Relaxed point defects in Mg3AsI3 (P-3m1)

Each is one defect in a periodic cell, named by the atoms that it adds and removes. Nearby atoms may have rearranged, and its site needn't be the most stable one. Unless it was free, the lattice is the bulk crystal's, which may come from another functional.

One interstitial H atom (As14HI42Mg42, charge +1), loosely relaxed in r2SCAN+rVV10:
99
Lattice="-8.3919 -7.2676 0 -10.4898 3.6338 0 2.098 3.6338 -27.2799" pbc="T T T"
Mg -14.705 1.192 -26.393
Mg -2.079 1.187 -26.354
Mg -8.381 4.806 -26.358
Mg -8.49 -2.536 -26.328
Mg -10.518 1.212 -26.328
Mg -6.256 1.304 -26.329
Mg -4.213 4.845 -26.319
As -6.434 -1.163 -25.597
As -10.511 -1.215 -25.448
As -12.641 2.411 -25.442
As -8.405 2.402 -25.445
As -4.147 2.42 -25.43
As 0.017 2.351 -25.426
As -6.327 6.058 -25.442
H -5.559 -1.651 -24.405
Mg -12.614 -0.038 -23.881
Mg -8.49 0.025 -23.876
Mg -10.488 3.582 -23.861
Mg -16.836 -0.313 -23.764
Mg -3.972 0.157 -23.752
Mg -6.295 3.608 -23.849
Mg -2.112 3.635 -23.847
I -8.353 -2.447 -22.275
I -6.274 1.135 -22.276
I -14.737 1.2 -22.262
I -10.541 1.174 -22.197
I -4.212 4.826 -22.208
I -1.996 1.244 -22.133
I -8.381 4.703 -22.122
I -14.686 -1.206 -18.714
I -10.486 -1.214 -18.701
I -6.295 -1.206 -18.701
I -12.592 2.425 -18.703
I -8.391 2.408 -18.7
I -4.197 2.425 -18.7
I 0.005 2.433 -18.69
Mg -10.493 -3.632 -17.024
Mg -6.29 -3.631 -17.025
Mg -12.59 -0.003 -17.029
Mg -8.395 -0.004 -17.022
Mg -4.2 0.002 -17.027
Mg -10.492 3.633 -17.027
Mg -6.297 3.636 -17.031
I -12.59 -2.429 -15.389
I -8.395 -2.423 -15.388
I -4.2 -2.421 -15.387
I -10.497 1.213 -15.388
I -6.298 1.211 -15.393
I -2.104 1.213 -15.386
I -8.397 4.842 -15.387
I -8.385 -4.848 -11.859
I -14.679 -1.206 -11.859
I -10.482 -1.212 -11.855
I -6.281 -1.205 -11.852
I -12.582 2.424 -11.857
I -8.387 2.421 -11.852
I -4.188 2.419 -11.858
Mg -10.484 -3.637 -10.209
Mg -6.289 -3.634 -10.207
Mg -12.583 -0.001 -10.209
Mg -8.386 -0.004 -10.213
Mg -4.187 0 -10.208
Mg -10.486 3.632 -10.208
Mg -6.288 3.634 -10.212
I -16.781 -2.429 -8.539
I -12.581 -2.426 -8.541
I -8.39 -2.425 -8.539
I -4.192 -2.422 -8.538
I -10.482 1.199 -8.541
I -6.29 1.207 -8.548
I -2.091 1.209 -8.535
I -12.564 -4.866 -5.034
I -8.38 -4.857 -5.005
I -14.665 -1.224 -5.044
I -10.46 -1.227 -5.031
I -6.274 -1.222 -5.03
I -2.081 -1.221 -5.034
I -8.369 2.41 -5.045
Mg -14.662 -3.654 -3.413
Mg -10.503 -3.628 -3.404
Mg -6.249 -3.634 -3.424
Mg -12.57 -0.024 -3.417
Mg -8.371 -0.003 -3.401
Mg -4.18 -0.01 -3.399
Mg -10.467 3.583 -3.428
As -10.505 -6.086 -1.771
As -16.762 -2.462 -1.832
As -12.6 -2.437 -1.803
As -8.379 -2.429 -1.772
As -4.18 -2.44 -1.814
As -10.475 1.172 -1.821
As -6.294 1.196 -1.793
Mg -8.37 -4.882 -1.1
Mg -2.069 -1.261 -0.966
Mg -14.694 -1.223 -0.958
Mg -6.258 -1.222 -0.954
Mg -8.397 2.39 -0.955
Mg -12.599 -4.85 -0.934
Mg -10.503 -1.25 -0.946

One interstitial H atom (As14HI42Mg42, atomic moments summing to 0.5 μB), relaxed in r2SCAN+rVV10:
99
Lattice="-8.3919 -7.2676 0 -10.4898 3.6338 0 2.098 3.6338 -27.2799" pbc="T T T"
Mg -8.381 -2.429 -26.318
Mg -14.758 1.169 -26.276
Mg -10.505 1.206 -26.314
Mg -6.307 1.207 -26.325
Mg -2.11 1.204 -26.32
Mg -4.204 4.844 -26.325
Mg -8.388 4.863 -26.323
As -10.492 -1.223 -25.456
As -12.628 2.399 -25.466
As -8.405 2.425 -25.462
As -4.205 2.417 -25.456
As -0.007 2.413 -25.454
As -6.319 -1.186 -25.401
As -6.28 6.02 -25.4
Mg -6.312 -3.647 -23.853
Mg -12.598 -0.025 -23.874
Mg -8.404 0.002 -23.88
Mg -4.217 -0.005 -23.876
Mg -10.495 3.631 -23.898
Mg -6.297 3.619 -23.874
Mg -2.111 3.629 -23.891
I -8.412 -2.432 -22.226
I -14.699 1.2 -22.22
I -10.51 1.208 -22.24
I -6.31 1.212 -22.218
I -2.109 1.197 -22.242
I -8.413 4.83 -22.219
I -4.194 4.828 -22.218
I -14.687 -1.217 -18.715
I -10.491 -1.212 -18.711
I -6.296 -1.211 -18.711
I -12.589 2.424 -18.713
I -8.398 2.418 -18.715
I -4.197 2.42 -18.712
I -0.006 2.421 -18.712
Mg -10.494 -3.637 -17.05
Mg -6.299 -3.639 -17.055
Mg -12.593 -0.005 -17.054
Mg -8.397 -0.003 -17.051
Mg -4.2 -0.004 -17.052
Mg -10.495 3.63 -17.053
Mg -6.3 3.63 -17.055
I -12.596 -2.428 -15.397
I -8.396 -2.425 -15.399
I -4.204 -2.429 -15.4
I -10.499 1.205 -15.4
I -6.301 1.208 -15.403
I -2.106 1.205 -15.399
I -8.399 4.839 -15.4
I -8.39 -4.846 -11.869
I -14.682 -1.206 -11.87
I -10.486 -1.209 -11.867
I -6.289 -1.208 -11.866
I -12.584 2.426 -11.866
I -8.392 2.424 -11.869
I -4.189 2.427 -11.867
Mg -10.488 -3.632 -10.212
Mg -6.294 -3.632 -10.211
Mg -12.587 0.002 -10.212
Mg -8.391 0.001 -10.216
Mg -4.195 0.002 -10.213
Mg -10.488 3.634 -10.212
Mg -6.294 3.636 -10.216
I -12.59 -2.423 -8.552
I -6.297 1.212 -8.552
I -2.099 1.21 -8.554
I -16.785 -2.423 -8.55
I -8.395 -2.419 -8.549
I -4.197 -2.422 -8.547
I -10.49 1.205 -8.549
I -12.572 -4.852 -5.046
I -8.397 -4.832 -5.042
I -14.706 -1.212 -5.006
I -10.497 -1.209 -5.018
I -6.305 -1.18 -5.032
I -2.119 -1.222 -5.034
I -8.386 2.416 -5.047
Mg -14.642 -3.685 -3.399
Mg -10.487 -3.637 -3.358
Mg -6.324 -3.563 -3.395
Mg -12.601 -0.007 -3.357
Mg -8.411 0.011 -3.355
Mg -4.205 0.005 -3.356
Mg -10.516 3.62 -3.419
As -16.769 -2.412 -1.918
As -10.508 -6.058 -1.814
As -8.407 -2.453 -1.787
As -12.611 -2.427 -1.797
As -4.212 -2.428 -1.797
As -10.5 1.202 -1.815
As -6.328 1.22 -1.79
Mg -12.599 -4.855 -0.923
Mg -8.389 -4.912 -0.903
Mg -14.712 -1.224 -0.911
Mg -10.504 -1.219 -0.93
Mg -6.313 -1.214 -0.93
Mg -2.098 -1.213 -0.932
Mg -8.444 2.457 -0.907
H -18.185 -3.234 -0.273

One interstitial H atom (As32HI96Mg96, charge -1), relaxed in r2SCAN+rVV10:
225
Lattice="16.7837 0 0 8.3919 14.5351 0 0 0 27.2799" pbc="T T T"
H 0.075 0.02 0.016
Mg 1.938 1.116 0.926
Mg 14.817 1.139 0.931
Mg 16.782 4.819 0.931
Mg 14.679 8.475 0.944
Mg 18.881 8.475 0.944
Mg 12.566 12.124 0.93
Mg 16.78 12.114 0.944
Mg 20.993 12.122 0.932
Mg 8.397 12.279 0.927
Mg 6.269 1.215 0.958
Mg 10.504 1.214 0.957
Mg 4.186 4.822 0.958
Mg 8.389 4.845 0.953
Mg 12.591 4.827 0.957
Mg 6.305 8.493 0.957
Mg 10.473 8.496 0.957
As 4.129 2.384 1.802
As 8.386 2.418 1.816
As 12.636 2.39 1.806
As 6.286 6.057 1.815
As 10.489 6.058 1.816
As 14.688 6.052 1.812
As 18.873 6.052 1.812
As 12.586 9.693 1.812
As 16.78 9.688 1.813
As 20.974 9.693 1.812
As 8.387 9.757 1.804
As 14.679 13.318 1.812
As 18.881 13.319 1.812
As 16.778 2.47 1.917
As 10.534 13.293 1.922
As 23.038 13.303 1.895
Mg 0.002 0.002 3.444
Mg 6.272 3.622 3.357
Mg 10.503 3.625 3.36
Mg 14.703 3.628 3.382
Mg 18.861 3.622 3.379
Mg 8.39 7.288 3.359
Mg 12.592 7.272 3.355
Mg 16.782 7.253 3.366
Mg 20.972 7.27 3.356
Mg 10.492 10.922 3.383
Mg 14.671 10.908 3.367
Mg 18.89 10.907 3.365
Mg 23.079 10.922 3.374
Mg 12.569 14.522 3.381
Mg 16.781 14.528 3.356
Mg 20.995 14.527 3.375
I 6.293 1.211 5.032
I 10.49 1.21 5.032
I 4.195 4.845 5.032
I 8.391 4.846 5.026
I 12.589 4.847 5.033
I 6.292 8.482 5.031
I 10.491 8.481 5.033
I 14.685 8.48 5.034
I 18.881 8.48 5.034
I 16.784 12.112 5.034
I 2.109 1.219 5.092
I 14.674 1.217 5.085
I 16.785 4.875 5.081
I 8.389 12.103 5.086
I 12.614 12.099 5.083
I 20.961 12.103 5.068
I 4.196 2.426 8.567
I 8.391 2.423 8.563
I 12.583 2.424 8.568
I 16.781 2.425 8.572
I 6.293 6.057 8.562
I 10.488 6.057 8.564
I 14.681 6.058 8.569
I 18.883 6.059 8.568
I 8.388 9.688 8.569
I 12.583 9.688 8.568
I 16.782 9.691 8.563
I 20.978 9.688 8.566
I 10.488 13.324 8.571
I 14.686 13.328 8.568
I 18.878 13.327 8.569
I 23.073 13.325 8.572
Mg 4.195 0.002 10.214
Mg 8.391 0.003 10.215
Mg 12.585 0.002 10.216
Mg 16.782 0.001 10.217
Mg 2.098 3.636 10.214
Mg 6.294 3.635 10.211
Mg 10.488 3.635 10.212
Mg 14.683 3.636 10.216
Mg 4.196 7.268 10.214
Mg 8.391 7.267 10.212
Mg 12.585 7.268 10.215
Mg 16.783 7.269 10.212
Mg 10.488 10.901 10.215
Mg 14.685 10.902 10.212
Mg 18.88 10.902 10.212
Mg 23.075 10.901 10.214
I 2.098 1.214 11.872
I 6.294 1.214 11.872
I 10.488 1.214 11.873
I 14.684 1.213 11.874
I 4.196 4.846 11.871
I 8.392 4.846 11.869
I 12.585 4.846 11.873
I 16.783 4.847 11.87
I 6.293 8.479 11.87
I 10.487 8.478 11.872
I 14.686 8.48 11.87
I 18.88 8.48 11.87
I 8.39 12.112 11.872
I 12.588 12.113 11.869
I 16.783 12.113 11.87
I 20.978 12.113 11.871
I 4.197 2.423 15.412
I 8.393 2.422 15.413
I 12.587 2.422 15.414
I 16.784 2.423 15.413
I 6.295 6.055 15.412
I 10.49 6.054 15.413
I 14.686 6.056 15.412
I 18.881 6.056 15.411
I 8.391 9.688 15.412
I 12.589 9.689 15.411
I 16.783 9.689 15.415
I 20.979 9.689 15.411
I 10.49 13.323 15.411
I 14.686 13.322 15.41
I 18.881 13.322 15.411
I 23.077 13.322 15.412
Mg 2.099 3.634 17.069
Mg 6.295 3.633 17.07
Mg 10.49 3.632 17.072
Mg 14.686 3.633 17.071
Mg 4.196 7.267 17.069
Mg 8.392 7.266 17.071
Mg 12.589 7.267 17.069
Mg 16.784 7.267 17.071
Mg 6.293 10.899 17.069
Mg 10.491 10.899 17.068
Mg 14.686 10.9 17.07
Mg 18.882 10.9 17.071
Mg 8.393 14.534 17.069
Mg 12.589 14.534 17.068
Mg 16.784 14.533 17.069
Mg 20.979 14.533 17.069
I 2.102 1.211 18.713
I 6.297 1.207 18.714
I 10.49 1.208 18.717
I 14.686 1.209 18.715
I 4.197 4.847 18.717
I 8.393 4.844 18.719
I 12.59 4.845 18.718
I 16.786 4.846 18.716
I 6.293 8.476 18.716
I 10.493 8.477 18.716
I 14.687 8.479 18.719
I 18.882 8.479 18.719
I 8.393 12.108 18.713
I 12.591 12.11 18.715
I 16.784 12.111 18.719
I 20.979 12.109 18.715
I 4.221 2.437 22.209
I 12.566 2.432 22.223
I 16.779 2.431 22.208
I 8.389 9.664 22.219
I 10.497 13.315 22.206
I 23.062 13.314 22.212
I 8.392 2.421 22.256
I 6.292 6.057 22.256
I 10.489 6.056 22.257
I 14.682 6.052 22.257
I 18.881 6.054 22.255
I 12.583 9.688 22.257
I 16.779 9.687 22.267
I 20.978 9.687 22.256
I 14.684 13.324 22.255
I 18.878 13.324 22.256
Mg 4.18 0.014 23.908
Mg 8.388 0.006 23.934
Mg 12.599 0.01 23.914
Mg 2.102 3.613 23.908
Mg 6.28 3.626 23.927
Mg 10.498 3.628 23.929
Mg 14.686 3.612 23.916
Mg 16.781 7.244 23.933
Mg 4.199 7.262 23.935
Mg 8.39 7.28 23.929
Mg 12.581 7.264 23.935
Mg 6.308 10.906 23.912
Mg 10.469 10.911 23.914
Mg 14.664 10.911 23.933
Mg 18.892 10.908 23.931
Mg 8.392 14.534 23.861
As 2.14 1.237 25.372
As 14.651 1.229 25.395
As 8.388 12.075 25.387
As 6.288 1.217 25.481
As 10.492 1.217 25.481
As 4.197 4.839 25.481
As 8.391 4.847 25.48
As 12.585 4.839 25.482
As 16.784 4.781 25.488
As 6.299 8.482 25.481
As 10.482 8.483 25.482
As 14.681 8.476 25.477
As 18.883 8.475 25.476
As 12.532 12.146 25.488
As 16.781 12.116 25.476
As 21.021 12.138 25.486
Mg 8.388 2.419 26.35
Mg 14.696 6.04 26.337
Mg 18.869 6.04 26.337
Mg 6.288 6.058 26.35
Mg 10.491 6.06 26.35
Mg 12.578 9.708 26.337
Mg 16.781 9.689 26.341
Mg 20.983 9.703 26.338
Mg 14.665 13.322 26.337
Mg 18.893 13.322 26.338
Mg 16.79 2.266 26.363
Mg 4.168 2.407 26.366
Mg 12.608 2.409 26.364
Mg 8.389 9.72 26.364
Mg 10.355 13.408 26.361
Mg 23.185 13.386 26.355
